Relaxed point defects in Ge4Se3S (P-1)

Each is one defect in a periodic cell, named by the atoms that it adds and removes. Nearby atoms may have rearranged, and its site needn't be the most stable one. Unless it was free, the lattice is the bulk crystal's, which may come from another functional.

One S vacancy (Ge32S7Se24, charge +2), relaxed in r2SCAN+rVV10:
63
Lattice="-11.7535 0.0057 -0.0217 3.5348 -2.9501 -10.8443 -3.7188 -11.5501 0.0062" pbc="T T T"
Ge -5.918 -13.421 -9.569
Ge -11.777 -13.447 -9.531
Ge -3.456 -10.657 -9.488
Ge -9.298 -10.579 -9.465
Ge -6.946 -7.657 -9.51
Ge -1.022 -7.647 -9.549
Ge -4.536 -4.769 -9.428
Ge 1.338 -4.781 -9.447
Se -8.418 -13.804 -9.256
Se -9.429 -8.033 -9.275
Se -7.051 -5.131 -9.261
Se -2.529 -13.813 -9.226
Se -5.98 -10.896 -9.232
Se -0.078 -10.913 -9.239
Se -3.526 -8.082 -9.242
Se -1.185 -5.126 -9.229
S -8.888 -10.909 -7.086
S -2.994 -10.918 -7.115
S -9.955 -5.133 -7.101
Se -1.765 -2.207 -7.057
Se -6.558 -7.974 -7.01
Se -0.655 -7.996 -7.05
S -4.1 -5.116 -7.044
Se -7.653 -2.213 -7.024
Ge -0.619 -10.536 -6.793
Ge -9.893 -7.537 -6.758
Ge -7.579 -4.751 -6.792
Ge -1.706 -4.73 -6.779
Ge -8.856 -13.32 -6.732
Ge -2.951 -13.34 -6.722
Ge -6.502 -10.549 -6.739
Ge -4.08 -7.502 -6.603
Ge -12.828 -12.049 -4.187
Ge -10.187 -9.618 -4.15
Ge -7.867 -6.929 -4.216
Ge -5.331 -4.057 -4.205
Ge -0.265 -3.966 -4.185
Ge -3.13 -1.202 -4.163
Ge -4.363 -9.775 -4.126
Ge -2.042 -7.067 -4.116
Se -10.324 -12.14 -3.878
Se -5.344 -6.559 -3.878
Se -11.382 -6.404 -3.881
Se -4.372 -12.288 -3.842
S -7.803 -9.321 -3.816
S -2.876 -3.658 -3.758
S -1.92 -9.531 -3.741
Se -8.345 -6.481 -1.68
Se -11.741 -3.574 -1.691
Se -5.883 -3.586 -1.711
Se -9.431 -0.776 -1.675
Se -3.598 -0.704 -1.685
Se -4.866 -9.397 -1.644
Se -10.738 -9.292 -1.649
Se -2.434 -6.573 -1.616
Ge -7.401 -9.712 -1.426
Ge -6.091 -1.063 -1.381
Ge -13.211 -9.788 -1.298
Ge -4.942 -6.885 -1.325
Ge -10.853 -6.764 -1.347
Ge -2.494 -4.033 -1.275
Ge -0.193 -1.059 -1.325
Ge -8.144 -4.194 -0.652

One S vacancy (Ge32S7Se24, charge -2), relaxed in r2SCAN+rVV10:
63
Lattice="-11.7535 0.0057 -0.0217 3.5348 -2.9501 -10.8443 -3.7188 -11.5501 0.0062" pbc="T T T"
Ge -6.965 -7.693 -9.605
Ge -11.771 -13.464 -9.508
Ge -5.837 -13.477 -9.494
Ge -1.095 -7.646 -9.502
Ge -9.327 -10.595 -9.443
Ge -3.392 -10.584 -9.35
Ge -4.474 -4.853 -9.434
Ge 1.364 -4.777 -9.389
Se -8.346 -13.85 -9.225
Se -5.918 -10.934 -9.223
Se -9.461 -8.064 -9.22
Se -3.593 -8.04 -9.196
Se -7.017 -5.17 -9.238
Se -2.483 -13.816 -9.085
Se -0.076 -10.954 -9.14
Se -1.152 -5.124 -9.148
S -8.835 -10.972 -7.072
Se -6.538 -8.014 -7.068
S -2.983 -10.91 -6.963
Se -0.653 -7.989 -6.987
S -9.904 -5.174 -7.046
S -4.109 -5.143 -7.042
Se -7.545 -2.285 -7
Se -1.741 -2.208 -6.971
Ge -6.461 -10.549 -6.73
Ge -9.893 -7.584 -6.698
Ge -4.027 -7.554 -6.693
Ge -7.508 -4.826 -6.731
Ge -5.019 -1.839 -6.72
Ge -12.362 -10.555 -6.613
Ge -1.69 -4.734 -6.594
Ge 0.777 -1.771 -6.457
Ge -7.931 -6.928 -4.206
Ge -8.717 -1.547 -4.219
Ge -6.837 -12.664 -4.125
Ge -10.189 -9.786 -4.133
Ge -4.37 -9.725 -4.121
Ge -2.12 -6.888 -4.099
Ge -11.152 -4.017 -4.068
Ge -5.571 -3.873 -3.996
Se -4.288 -12.261 -3.85
Se -11.385 -6.525 -3.871
Se -10.068 -12.29 -3.809
S -7.81 -9.381 -3.824
S -1.998 -9.3 -3.792
Se -5.444 -6.461 -3.835
S -3.123 -3.522 -3.81
Ge -9.049 -3.625 -2.507
Se -8.423 -6.229 -1.846
Se -9.393 -0.722 -1.76
Se -10.743 -9.359 -1.668
Se -12.001 -3.559 -1.661
Se -4.885 -9.339 -1.626
Se -2.562 -6.39 -1.599
Se -5.958 -3.597 -1.551
Se -3.492 -0.645 -1.61
Ge -13.27 -9.738 -1.475
Ge -7.403 -9.66 -1.454
Ge -10.826 -6.801 -1.418
Ge -2.813 -3.82 -1.442
Ge -5.048 -6.805 -1.34
Ge -5.997 -1.142 -1.282
Ge -0.131 -1.074 -1.346

One S vacancy (Ge32S7Se24, charge -1, atomic moments summing to 0.6 μB), relaxed in r2SCAN+rVV10:
63
Lattice="-11.7535 0.0057 -0.0217 3.5348 -2.9501 -10.8443 -3.7188 -11.5501 0.0062" pbc="T T T"
Ge -5.872 -13.447 -9.499
Ge -6.971 -7.706 -9.543
Ge -1.118 -7.685 -9.49
Ge -11.744 -13.488 -9.45
Ge -9.331 -10.612 -9.425
Ge -4.497 -4.834 -9.421
Ge 1.374 -4.831 -9.416
Ge -3.415 -10.573 -9.345
Se -7.036 -5.176 -9.258
Se -8.37 -13.833 -9.178
Se -5.94 -10.909 -9.199
Se -9.479 -8.071 -9.237
Se -3.617 -8.039 -9.176
Se -1.145 -5.16 -9.154
Se -2.483 -13.854 -9.143
Se -0.078 -10.971 -9.129
S -9.924 -5.219 -7.069
S -8.865 -10.953 -7.048
S -2.986 -10.944 -6.98
Se -6.573 -7.993 -7.019
Se -0.67 -8.035 -6.977
S -4.118 -5.135 -7.036
Se -1.735 -2.218 -6.984
Se -7.594 -2.279 -6.948
Ge -6.49 -10.544 -6.707
Ge -9.896 -7.636 -6.726
Ge -4.055 -7.545 -6.674
Ge -7.543 -4.839 -6.708
Ge -5.064 -1.82 -6.667
Ge -12.353 -10.568 -6.646
Ge -1.713 -4.75 -6.633
Ge 0.784 -1.825 -6.62
Ge -11.275 -4.096 -4.292
Ge -7.963 -6.824 -4.164
Ge -4.354 -9.76 -4.078
Ge -2.171 -6.953 -4.062
Ge -3.046 -1.122 -4.111
Ge -10.235 -9.727 -4.027
Ge -5.586 -3.856 -3.95
Se -11.435 -6.575 -3.876
Ge -8.784 -1.381 -3.939
Se -4.228 -12.282 -3.809
Se -5.478 -6.439 -3.849
S -3.071 -3.517 -3.832
Se -10.088 -12.273 -3.736
S -7.878 -9.275 -3.721
S -1.995 -9.35 -3.71
Ge -8.791 -3.993 -3.699
Se -8.522 -5.833 -1.842
Se -11.791 -3.63 -1.805
Se -10.739 -9.275 -1.571
Se -4.895 -9.326 -1.609
Se -2.601 -6.397 -1.585
Se -9.326 -0.743 -1.567
Se -3.44 -0.612 -1.599
Ge -2.696 -3.821 -1.485
Se -5.808 -3.605 -1.491
Ge -13.235 -9.733 -1.36
Ge -7.395 -9.644 -1.381
Ge -10.887 -6.645 -1.398
Ge -5.092 -6.783 -1.349
Ge -0.082 -1.162 -1.318
Ge -5.909 -1.148 -1.214

One Ge vacancy (Ge31S8Se24, charge -2), relaxed in r2SCAN+rVV10:
63
Lattice="-11.7535 0.0057 -0.0217 3.5348 -2.9501 -10.8443 -3.7188 -11.5501 0.0062" pbc="T T T"
Ge -11.807 -13.308 -9.63
Ge -5.896 -13.476 -9.5
Ge -9.424 -10.571 -9.501
Ge -6.97 -7.686 -9.481
Ge -1.006 -7.707 -9.361
Ge -4.509 -4.858 -9.411
Ge 1.355 -4.712 -9.417
Se -6 -10.938 -9.274
Ge -3.415 -10.652 -9.262
Se -8.399 -13.875 -9.241
Se -2.541 -13.737 -9.217
Se -0.13 -10.871 -9.224
Se -3.534 -8.079 -9.218
Se -9.465 -8.025 -9.207
Se -7.025 -5.152 -9.197
Se -1.155 -5.122 -9.249
S -8.899 -10.941 -7.112
S -4.034 -5.209 -7.052
S -9.958 -5.051 -7.078
Se -7.647 -2.148 -7.1
S -3.154 -10.883 -6.955
Se -6.502 -8.055 -7.006
Se -1.783 -2.266 -7.016
Se -0.638 -7.986 -6.92
Ge -8.858 -13.317 -6.763
Ge -6.468 -10.622 -6.791
Ge -3.969 -7.638 -6.752
Ge -1.631 -4.844 -6.761
Ge -2.997 -13.183 -6.686
Ge -9.98 -7.496 -6.704
Ge -7.586 -4.665 -6.725
Ge -12.765 -12.665 -4.185
Ge -4.336 -9.767 -4.219
Ge -10.239 -9.672 -4.162
Ge -1.993 -6.989 -4.249
Ge -5.446 -4.031 -4.152
Ge -3.137 -1.205 -4.181
Ge -7.857 -6.914 -4.147
Ge 0.405 -3.937 -4.145
Se -10.232 -12.237 -3.863
Se -11.241 -6.473 -3.851
Se -4.342 -12.307 -3.826
S -1.955 -9.392 -3.828
S -7.854 -9.332 -3.793
S -3.067 -3.606 -3.789
S -8.963 -3.527 -3.832
Se -5.375 -6.521 -3.731
Se -4.863 -9.427 -1.674
Se -10.789 -9.335 -1.666
Se -2.405 -6.484 -1.68
Se -11.846 -3.591 -1.651
Se -5.978 -3.568 -1.665
Se -9.458 -0.653 -1.672
Se -3.582 -0.686 -1.673
Se -8.348 -6.413 -1.649
Ge -13.315 -9.662 -1.458
Ge -7.387 -9.703 -1.41
Ge -2.604 -3.971 -1.404
Ge -8.489 -3.892 -1.447
Ge -6.083 -1.045 -1.37
Ge -10.848 -6.804 -1.326
Ge -0.191 -1.062 -1.305
Ge -4.829 -6.945 -1.08

One interstitial S atom (Ge32S9Se24, charge -2), loosely relaxed in r2SCAN+rVV10:
65
Lattice="-11.7535 0.0057 -0.0217 3.5348 -2.9501 -10.8443 -3.7188 -11.5501 0.0062" pbc="T T T"
S -8.777 -11.009 -10.079
Ge -1.133 -7.687 -9.597
Ge -7.135 -7.611 -9.619
Ge -5.738 -13.567 -9.525
Ge -11.742 -13.224 -9.535
Se -9.659 -7.51 -9.466
Ge -3.273 -10.744 -9.357
Ge -4.417 -4.959 -9.445
Ge 1.45 -4.776 -9.416
Se -8.237 -14.013 -9.254
Se -5.788 -11.047 -9.275
Se -3.615 -8.141 -9.3
Se -1.116 -5.146 -9.262
Se -2.483 -13.64 -9.209
Se -6.966 -5.126 -9.221
Se -0.316 -10.76 -9.122
Ge -9.736 -10.022 -8.355
Se -6.635 -8.141 -7.135
Se -0.746 -7.913 -7.059
S -4.006 -5.315 -7.085
S -9.959 -4.956 -7.079
Se -7.482 -2.168 -7.062
Se -1.665 -2.29 -7.013
S -3.073 -10.909 -6.938
Ge -9.943 -7.583 -6.919
Ge -6.25 -10.692 -6.803
Ge -4.084 -7.736 -6.838
Ge -1.624 -4.883 -6.758
Ge -4.905 -2.164 -6.77
Ge -2.879 -13.358 -6.703
S -8.517 -11.364 -6.692
Ge -7.587 -4.693 -6.738
Ge -0.731 -10.441 -6.605
Ge -2.017 -6.942 -4.264
Ge -4.337 -9.775 -4.217
Ge -11.28 -4.018 -4.243
Ge -5.437 -3.977 -4.168
Ge -10.223 -9.739 -4.149
Ge -7.97 -6.916 -4.106
Ge -8.976 -1.162 -4.118
Ge -3.08 -1.183 -4.122
S -1.97 -9.346 -3.895
Se -11.276 -6.534 -3.94
Se -5.426 -6.524 -3.895
S -3.039 -3.606 -3.854
Se -10.185 -12.286 -3.798
Se -4.273 -12.313 -3.819
S -7.856 -9.333 -3.765
S -8.899 -3.594 -3.838
Se -2.465 -6.5 -1.752
Se -4.866 -9.379 -1.683
Se -10.793 -9.339 -1.692
Se -11.824 -3.611 -1.737
Se -5.956 -3.595 -1.655
Se -8.333 -6.473 -1.64
Se -9.385 -0.716 -1.632
Se -3.523 -0.695 -1.628
Ge -2.595 -3.983 -1.493
Ge -7.38 -9.705 -1.407
Ge -13.311 -9.63 -1.39
Ge -4.974 -6.858 -1.406
Ge -8.48 -3.961 -1.446
Ge -6.026 -1.072 -1.314
Ge -0.115 -1.096 -1.326
Ge -10.981 -6.824 -1.219

One interstitial S atom (Ge32S9Se24, charge -1, atomic moments summing to 0.6 μB), loosely relaxed in r2SCAN+rVV10:
65
Lattice="-11.7535 0.0057 -0.0217 3.5348 -2.9501 -10.8443 -3.7188 -11.5501 0.0062" pbc="T T T"
S -8.785 -11.14 -10.246
Ge -7.065 -7.655 -9.58
Ge -1.108 -7.689 -9.599
Ge -5.764 -13.555 -9.517
Ge -11.72 -13.282 -9.545
Ge -4.412 -4.96 -9.405
Ge 1.416 -4.792 -9.408
Se -5.834 -11.024 -9.253
Ge -3.332 -10.709 -9.347
Se -3.589 -8.149 -9.276
Se -9.586 -7.668 -9.27
Se -1.125 -5.147 -9.258
Se -8.241 -14.026 -9.198
Se -2.45 -13.754 -9.208
Se -6.971 -5.153 -9.215
Se -0.37 -10.814 -9.105
Ge -9.783 -10.117 -8.632
Se -6.564 -8.1 -7.094
Se -0.749 -7.914 -7.053
S -4.014 -5.299 -7.05
Se -7.496 -2.181 -7.057
S -9.967 -4.965 -7.043
Se -1.665 -2.292 -7.016
S -3.101 -10.936 -6.937
S -8.647 -11.178 -6.781
Ge -6.3 -10.633 -6.777
Ge -4.028 -7.713 -6.784
Ge -1.631 -4.866 -6.747
Ge -7.546 -4.708 -6.736
Ge -4.95 -2.031 -6.725
Ge 0.826 -1.819 -6.684
Ge -10.003 -7.381 -6.637
Ge -0.776 -10.439 -6.517
Ge -2.031 -6.935 -4.298
Ge -10.177 -9.767 -4.22
Ge -4.357 -9.774 -4.214
Ge -11.284 -3.979 -4.213
Ge -5.432 -3.959 -4.159
Ge -7.936 -6.927 -4.107
Ge -8.96 -1.172 -4.12
Ge -3.09 -1.165 -4.121
S -1.973 -9.347 -3.986
Se -11.268 -6.518 -3.995
Se -5.411 -6.512 -3.895
Se -10.164 -12.3 -3.825
Se -4.281 -12.312 -3.819
S -7.821 -9.343 -3.786
S -8.898 -3.599 -3.841
S -3.045 -3.579 -3.83
Se -10.775 -9.363 -1.782
Se -2.463 -6.484 -1.775
Se -4.853 -9.37 -1.681
Se -11.819 -3.621 -1.702
Se -5.957 -3.59 -1.653
Se -8.322 -6.476 -1.646
Se -9.368 -0.732 -1.638
Se -3.515 -0.688 -1.629
Ge -13.31 -9.641 -1.481
Ge -8.479 -3.951 -1.452
Ge -2.589 -3.975 -1.472
Ge -7.372 -9.697 -1.418
Ge -4.958 -6.847 -1.41
Ge -10.938 -6.856 -1.324
Ge -6.022 -1.058 -1.327
Ge -0.102 -1.1 -1.328

One interstitial Se atom (Ge32S8Se25, charge -2), loosely relaxed in r2SCAN+rVV10:
65
Lattice="-11.7535 0.0057 -0.0217 3.5348 -2.9501 -10.8443 -3.7188 -11.5501 0.0062" pbc="T T T"
Se -8.75 -10.994 -10.037
Ge -1.142 -7.693 -9.604
Ge -7.166 -7.641 -9.607
Ge -5.723 -13.581 -9.514
Ge -11.717 -13.189 -9.536
Se -9.686 -7.503 -9.415
Ge -4.423 -4.985 -9.44
Ge 1.456 -4.788 -9.42
Se -8.227 -14.033 -9.254
Se -5.759 -11.062 -9.276
Ge -3.238 -10.774 -9.335
Se -3.623 -8.162 -9.308
Se -1.114 -5.146 -9.271
Se -2.466 -13.63 -9.222
Se -6.972 -5.142 -9.218
Se -0.331 -10.731 -9.104
Ge -9.783 -9.987 -8.213
Se -6.636 -8.159 -7.131
Se -0.771 -7.901 -7.061
S -4.015 -5.333 -7.085
S -9.976 -4.905 -7.073
Se -7.468 -2.153 -7.062
Se -1.65 -2.303 -7.008
S -3.081 -10.919 -6.918
Ge -9.981 -7.528 -6.857
Ge -6.225 -10.7 -6.809
Ge -4.081 -7.757 -6.849
Ge -1.63 -4.898 -6.772
Ge -4.9 -2.17 -6.772
Ge -2.861 -13.375 -6.717
Ge -7.596 -4.678 -6.745
S -8.497 -11.37 -6.648
Ge -0.742 -10.426 -6.58
Ge -2.04 -6.934 -4.278
Ge -11.284 -3.992 -4.256
Ge -10.193 -9.756 -4.173
Ge -4.355 -9.788 -4.234
Ge -5.441 -3.979 -4.164
Ge -7.956 -6.926 -4.111
Ge -8.964 -1.159 -4.129
Ge -3.091 -1.189 -4.109
Se -11.278 -6.523 -4.017
S -1.982 -9.341 -3.936
Se -5.422 -6.528 -3.887
Se -10.174 -12.293 -3.792
Se -4.276 -12.323 -3.823
S -7.836 -9.34 -3.756
S -8.904 -3.587 -3.847
S -3.047 -3.611 -3.842
Se -2.456 -6.507 -1.753
Se -4.854 -9.388 -1.684
Se -10.794 -9.323 -1.734
Se -11.831 -3.612 -1.736
Se -5.969 -3.598 -1.651
Se -8.342 -6.463 -1.649
Se -9.383 -0.71 -1.644
Se -3.522 -0.699 -1.614
Ge -13.318 -9.632 -1.455
Ge -2.599 -3.991 -1.481
Ge -7.369 -9.71 -1.394
Ge -4.96 -6.871 -1.397
Ge -10.966 -6.783 -1.351
Ge -8.492 -3.942 -1.449
Ge -6.027 -1.072 -1.302
Ge -0.118 -1.088 -1.33

One interstitial Se atom (Ge32S8Se25, charge -1, atomic moments summing to 0.7 μB), loosely relaxed in r2SCAN+rVV10:
65
Lattice="-11.7535 0.0057 -0.0217 3.5348 -2.9501 -10.8443 -3.7188 -11.5501 0.0062" pbc="T T T"
Se -8.75 -11.005 -10.051
Ge -11.747 -13.252 -9.562
Ge -7.138 -7.669 -9.573
Ge -1.136 -7.682 -9.614
Ge -5.777 -13.588 -9.519
Ge -4.453 -4.98 -9.429
Ge 1.423 -4.809 -9.397
Se -5.914 -11.048 -9.299
Ge -3.319 -10.732 -9.325
Se -3.619 -8.18 -9.303
Se -9.653 -7.619 -9.279
Se -1.135 -5.142 -9.267
Se -8.256 -14.039 -9.219
Se -2.464 -13.747 -9.209
Se -0.478 -10.777 -9.231
Se -7 -5.152 -9.216
Ge -9.899 -10.038 -8.274
Se -6.592 -8.137 -7.094
Se -0.787 -7.906 -7.063
S -4.028 -5.32 -7.076
Se -7.49 -2.133 -7.072
S -9.982 -4.926 -7.033
Se -1.675 -2.296 -7.014
S -3.102 -10.93 -6.936
Ge -6.217 -10.673 -6.788
Ge -4.051 -7.733 -6.813
Ge -1.651 -4.88 -6.766
Ge -2.89 -13.37 -6.698
Ge -0.701 -10.438 -6.667
Ge -10.029 -7.388 -6.703
Ge -7.57 -4.666 -6.741
Ge -4.925 -2.078 -6.734
S -8.508 -11.264 -6.644
Ge -2.036 -6.937 -4.263
Ge -10.131 -9.789 -4.226
Ge -4.343 -9.792 -4.217
Ge -5.418 -3.981 -4.159
Ge 0.456 -3.944 -4.187
Ge -7.893 -6.957 -4.147
Ge -8.951 -1.154 -4.145
Ge -3.08 -1.191 -4.102
Se -11.268 -6.489 -4.033
S -1.957 -9.358 -3.946
Se -5.378 -6.535 -3.903
S -8.905 -3.572 -3.851
Se -10.153 -12.313 -3.807
Se -4.27 -12.325 -3.811
S -7.782 -9.36 -3.767
S -3.031 -3.611 -3.818
Se -10.752 -9.328 -1.784
Se -4.831 -9.389 -1.682
Se -8.309 -6.461 -1.686
Se -2.435 -6.501 -1.733
Se -11.817 -3.613 -1.688
Se -5.959 -3.595 -1.655
Se -9.371 -0.702 -1.652
Se -3.511 -0.701 -1.612
Ge -13.271 -9.658 -1.525
Ge -2.584 -3.984 -1.455
Ge -8.477 -3.938 -1.466
Ge -7.35 -9.711 -1.398
Ge -4.935 -6.866 -1.411
Ge -10.882 -6.786 -1.444
Ge -6.019 -1.065 -1.314
Ge -0.107 -1.08 -1.317

One interstitial Ge atom (Ge33S8Se24, charge +4), loosely relaxed in r2SCAN+rVV10:
65
Lattice="-11.7535 0.0057 -0.0217 3.5348 -2.9501 -10.8443 -3.7188 -11.5501 0.0062" pbc="T T T"
Ge -9.506 -10.136 -10.517
Ge -0.502 -13.326 -10.445
Ge -6.99 -7.609 -9.619
Se -8.461 -13.679 -9.494
Ge -5.832 -13.403 -9.461
Ge -1.156 -7.687 -9.497
Ge 1.36 -4.807 -9.426
Ge -4.585 -4.712 -9.409
Ge -3.452 -10.515 -9.332
Se -9.499 -7.923 -9.332
Se -7.056 -5.066 -9.274
Se -2.672 -13.796 -9.222
Se 0.049 -11.029 -9.213
Se -5.97 -10.902 -9.232
Se -3.647 -7.989 -9.194
Se -1.165 -5.179 -9.168
Ge -9.992 -12.384 -8.226
Se -6.587 -7.996 -7.074
S -9.886 -5.186 -7.077
S -4.154 -5.052 -7.048
Se -1.835 -2.21 -6.971
S -3.076 -10.89 -6.899
Se -0.653 -7.976 -6.944
S -8.886 -11.037 -6.78
Ge -6.44 -10.553 -6.76
Ge -7.495 -4.888 -6.776
Se -7.552 -2.228 -6.791
Ge -9.844 -7.603 -6.745
Ge -4.112 -7.474 -6.75
Ge -1.772 -4.733 -6.698
Ge 0.733 -1.806 -6.643
Ge -12.514 -10.408 -6.204
Ge -5.286 -1.747 -5.505
Ge -4.236 -9.943 -4.592
Ge -1.843 -7.029 -4.598
Ge -7.9 -6.915 -4.153
Ge -11.251 -3.974 -4.193
Ge -10.215 -9.699 -4.134
Ge -9.01 -1.193 -4.093
S -1.89 -9.456 -3.985
Ge -3.055 -1.227 -3.986
Se -4.261 -12.392 -3.898
Se -11.176 -6.528 -3.942
Ge -5.368 -4.02 -3.941
S -7.85 -9.345 -3.819
Se -5.372 -6.532 -3.79
S -8.879 -3.579 -3.798
S -2.991 -3.626 -3.69
Se -10.24 -12.235 -3.6
Se -4.94 -9.339 -1.761
Se -10.736 -9.353 -1.681
Se -2.533 -6.44 -1.73
Se -11.789 -3.629 -1.675
Se -8.35 -6.456 -1.631
Se -9.387 -0.733 -1.641
Ge -13.22 -9.768 -1.528
Ge -10.825 -6.833 -1.453
Se -5.9 -3.662 -1.501
Se -3.459 -0.691 -1.541
Ge -7.459 -9.687 -1.439
Ge -8.472 -3.919 -1.396
Ge -0.115 -1.132 -1.381
Ge -5.012 -6.834 -1.284
Ge -2.556 -3.908 -1.328
Ge -5.886 -1.169 -1.002

One interstitial Ge atom (Ge33S8Se24, charge +2), loosely relaxed in r2SCAN+rVV10:
65
Lattice="-11.7535 0.0057 -0.0217 3.5348 -2.9501 -10.8443 -3.7188 -11.5501 0.0062" pbc="T T T"
Ge -4.79 -4.554 -10.463
Ge -5.92 -13.493 -9.51
Ge -11.787 -13.397 -9.484
Ge -3.461 -10.69 -9.499
Ge -0.995 -7.75 -9.535
Ge -6.907 -7.634 -9.543
Ge -9.329 -10.555 -9.391
Ge 1.536 -4.83 -9.397
Se -3.519 -8.181 -9.312
Se -0.97 -5.188 -9.301
Se -6.95 -5.08 -9.251
Se -8.435 -13.895 -9.212
Se -2.512 -13.851 -9.23
Se -6.002 -10.959 -9.223
Se -0.112 -10.875 -9.212
Se -9.419 -7.997 -9.22
S -3.7 -5.445 -7.554
Ge -5.513 -3.99 -7.308
S -3.036 -10.968 -7.107
Se -6.462 -7.933 -7.062
S -8.909 -10.743 -6.97
Se -0.641 -8 -7.015
S -10.079 -5.14 -6.975
Se -1.786 -2.283 -7.041
Se -7.807 -2.041 -6.883
Ge -2.994 -13.364 -6.759
Ge -3.914 -7.713 -6.821
Ge -1.502 -4.819 -6.804
Ge -6.484 -10.467 -6.728
Ge -0.669 -10.544 -6.738
Ge -9.886 -7.572 -6.702
Ge -9.096 -12.954 -6.046
Ge -7.993 -4.51 -5.976
Ge -12.768 -12.688 -4.39
Ge -2.043 -6.963 -4.175
Ge -7.877 -6.926 -4.168
Ge -4.389 -9.74 -4.139
Ge -10.282 -9.607 -4.137
Ge 0.295 -4.006 -4.136
Ge -3.1 -1.192 -4.135
Ge -5.41 -3.984 -4.036
Se -5.37 -6.503 -3.875
S -9.017 -3.558 -3.885
Se -4.342 -12.301 -3.839
Se -10.263 -12.197 -3.836
S -2.002 -9.371 -3.783
S -7.874 -9.308 -3.827
Se -11.285 -6.521 -3.822
S -3.047 -3.593 -3.795
Se -9.502 -0.634 -1.766
Se -8.329 -6.48 -1.68
Se -2.453 -6.484 -1.656
Se -11.821 -3.603 -1.656
Se -3.512 -0.677 -1.665
Se -10.792 -9.358 -1.635
Se -4.9 -9.378 -1.644
Se -5.915 -3.618 -1.593
Ge -7.417 -9.671 -1.428
Ge -13.325 -9.626 -1.432
Ge -8.419 -4.001 -1.406
Ge -2.582 -3.968 -1.393
Ge -4.946 -6.853 -1.34
Ge -10.852 -6.83 -1.305
Ge -5.938 -1.106 -1.271
Ge -0.24 -1.091 -1.316

One interstitial Ge atom (Ge33S8Se24, charge +3, atomic moments summing to 0.7 μB), relaxed in r2SCAN+rVV10:
65
Lattice="-11.7535 0.0057 -0.0217 3.5348 -2.9501 -10.8443 -3.7188 -11.5501 0.0062" pbc="T T T"
Ge -0.44 -13.097 -10.27
Ge -9.766 -10.124 -10.319
Ge -7.007 -7.644 -9.556
Se -8.123 -14.014 -9.468
Ge -1.182 -7.606 -9.531
Ge -5.671 -13.509 -9.401
Ge -3.536 -10.549 -9.363
Ge -4.466 -4.959 -9.354
Ge 1.384 -4.782 -9.388
Se -0.395 -10.685 -9.298
Se -2.603 -13.776 -9.159
Se -6.038 -10.993 -9.215
Se -3.664 -8.029 -9.179
Se -9.531 -7.878 -9.245
Se -6.993 -5.109 -9.241
Se -1.157 -5.096 -9.132
Ge -9.839 -12.426 -8.69
Se -6.597 -8.05 -7.029
S -4.103 -5.154 -6.977
S -9.87 -5.105 -7.037
Se -7.498 -2.171 -6.958
S -8.857 -11.103 -6.91
S -3.053 -10.909 -6.905
Se -0.655 -7.959 -6.947
Se -1.779 -2.245 -6.897
Ge -7.47 -4.749 -6.751
Ge -6.48 -10.62 -6.749
Ge -12.377 -10.508 -6.689
Ge -4.112 -7.563 -6.701
Ge -9.842 -7.516 -6.663
Ge -1.715 -4.776 -6.646
Ge 0.767 -1.822 -6.566
Ge -5.294 -1.679 -5.707
Ge -4.132 -9.969 -4.65
Ge -1.823 -7.119 -4.608
Ge -10.209 -9.654 -4.132
Ge -7.911 -6.932 -4.113
Ge -11.299 -3.949 -4.128
Ge -9.046 -1.167 -4.111
S -1.82 -9.504 -3.972
Ge -5.413 -4.031 -4.009
Ge -3.056 -1.225 -4.034
Se -11.21 -6.508 -3.874
Se -4.248 -12.389 -3.839
S -7.828 -9.338 -3.769
Se -5.395 -6.554 -3.758
S -8.922 -3.564 -3.776
Se -10.241 -12.206 -3.701
S -3.032 -3.627 -3.702
Se -10.755 -9.357 -1.664
Se -4.927 -9.34 -1.685
Se -2.571 -6.419 -1.676
Ge -13.258 -9.724 -1.596
Se -8.398 -6.442 -1.6
Se -11.829 -3.601 -1.614
Se -5.953 -3.612 -1.552
Se -9.37 -0.701 -1.636
Se -3.479 -0.694 -1.576
Ge -7.441 -9.698 -1.393
Ge -10.875 -6.853 -1.368
Ge -8.514 -3.894 -1.392
Ge -2.612 -3.879 -1.331
Ge -0.094 -1.086 -1.305
Ge -5.048 -6.832 -1.242
Ge -5.942 -1.106 -1.16

S in place of one Ge atom (Ge31S9Se24, charge +2), relaxed in r2SCAN+rVV10:
64
Lattice="-11.7535 0.0057 -0.0217 3.5348 -2.9501 -10.8443 -3.7188 -11.5501 0.0062" pbc="T T T"
Ge -5.922 -13.426 -9.553
Ge -11.789 -13.442 -9.493
Ge -9.345 -10.562 -9.474
Ge -6.984 -7.669 -9.494
Ge -1.092 -7.654 -9.506
Ge -3.458 -10.593 -9.431
Ge -4.533 -4.803 -9.402
Ge 1.309 -4.784 -9.412
Se -8.431 -13.819 -9.29
Se -9.48 -8.031 -9.26
Se -3.602 -8.035 -9.267
Se -7.067 -5.138 -9.257
Se -2.547 -13.801 -9.228
Se -5.981 -10.901 -9.243
Se -0.107 -10.905 -9.231
Se -1.218 -5.127 -9.238
S -8.888 -10.931 -7.101
S -3.017 -10.926 -7.07
S -9.992 -5.124 -7.071
Se -6.555 -7.975 -7
Se -0.681 -7.997 -7.006
S -4.114 -5.133 -7.041
Se -7.677 -2.193 -6.991
Se -1.782 -2.205 -7.044
Ge -8.872 -13.347 -6.775
Ge -12.364 -10.554 -6.756
Ge -9.916 -7.547 -6.753
Ge -7.605 -4.743 -6.776
Ge -2.975 -13.349 -6.725
Ge -6.504 -10.549 -6.741
Ge -4.042 -7.555 -6.724
Ge -1.714 -4.742 -6.738
Ge -10.092 -9.738 -4.237
Ge -7.831 -6.91 -4.199
Ge -5.444 -3.979 -4.225
Ge -6.863 -12.67 -4.143
Ge -4.345 -9.719 -4.138
Ge -2.044 -6.938 -4.129
Se -9.842 -12.224 -3.991
Ge 0.194 -3.911 -4.048
Se -4.268 -12.25 -3.884
Se -5.338 -6.504 -3.864
Se -11.298 -6.422 -3.865
S -1.939 -9.356 -3.827
S -7.739 -9.295 -3.822
S -3.09 -3.571 -3.816
S -8.975 -1.52 -3.661
S -9.147 -3.543 -3.6
Se -10.716 -9.349 -1.724
Se -8.301 -6.501 -1.658
Se -5.954 -3.56 -1.698
Se -4.828 -9.362 -1.624
Se -2.448 -6.474 -1.612
Se -11.975 -3.537 -1.586
Se -9.441 -0.757 -1.591
Se -3.443 -0.688 -1.62
Ge -13.221 -9.646 -1.522
Ge -5.968 -1.025 -1.53
Ge -7.34 -9.694 -1.43
Ge -10.819 -6.825 -1.377
Ge -2.726 -3.942 -1.419
Ge -0.312 -1.017 -1.419
Ge -4.94 -6.839 -1.344
Ge -8.359 -4.063 -1.094
